Computed properties of InHAt2 (P63/mmc)

InHAt2 was derived from YHAt2 (P63/mmc; itself a constructed crystal) by replacing Y by Lu, then replacing Lu by In.

How was it computed?
We optimised the atoms and lattice with plane-wave rVV10 in our DFT code, keeping the symmetry. We then ran the hybrid HSE06+D3(BJ) (our DFT code) on the result.

Computing times, on virtual CPUs of a shared Intel Xeon server
Method | k-points | One run
rVV10 (our DFT code) | 11×11×3 | 2.4 min on 2 CPUs
MGGAC (VASP) | 11×11×3 | not given
HSE06+D3(BJ) (our DFT code) | 10×10×3 | 7.9 min on 16 CPUs
One run is the wall time to compute the 8-atom cell from scratch, at fixed geometry with those k-points, plus any analysis of its bands, orbitals and charges, which differs between methods.

The cell's proportions changed by 26% as it relaxed. Spin-orbit coupling splits the 6p bands of At by 2 eV or more, so the gaps, masses and densities of states of a method without it are rough. HSE06+D3(BJ) tends to make a metal's bands too wide and its moments too large, so a GGA is often nearer to measurement. The density of states is a broadened average over interpolated bands, and can be 20% or more from the value at the Fermi level itself. The geometry comes from the rVV10 functional, which tends to make lattice constants too large, by up to about 3%.

What does the calculation predict?
Method | Formation energy (eV/atom) | Volume per atom (Å³) | Density of states at E_F (states/eV per atom) | Highest phonon at Γ (cm⁻¹)
rVV10 | −0.025 | 29.09 | 0.67 | 639
HSE06+D3(BJ) | n/a | n/a | 0.54 | n/a

It has no band gap in rVV10, and the states at the Fermi level are mainly At p. It has none in HSE06+D3(BJ) either.

What is known of its stability?
At 0 K, rVV10 finds no imaginary vibration at the zone centre.

Where are the atoms?
The crystal is hexagonal (P63/mmc). Its primitive cell in extended XYZ format, in Å:
8
Lattice="3.7827 0 0 -1.8914 3.2759 0 0 0 18.7784" pbc="T T T"
H 0 2.184 4.695
H 1.891 1.092 14.084
In 0 0 4.695
In 0 0 14.084
At 0 2.184 11.214
At 1.891 1.092 7.564
At 1.891 1.092 1.825
At 0 2.184 16.953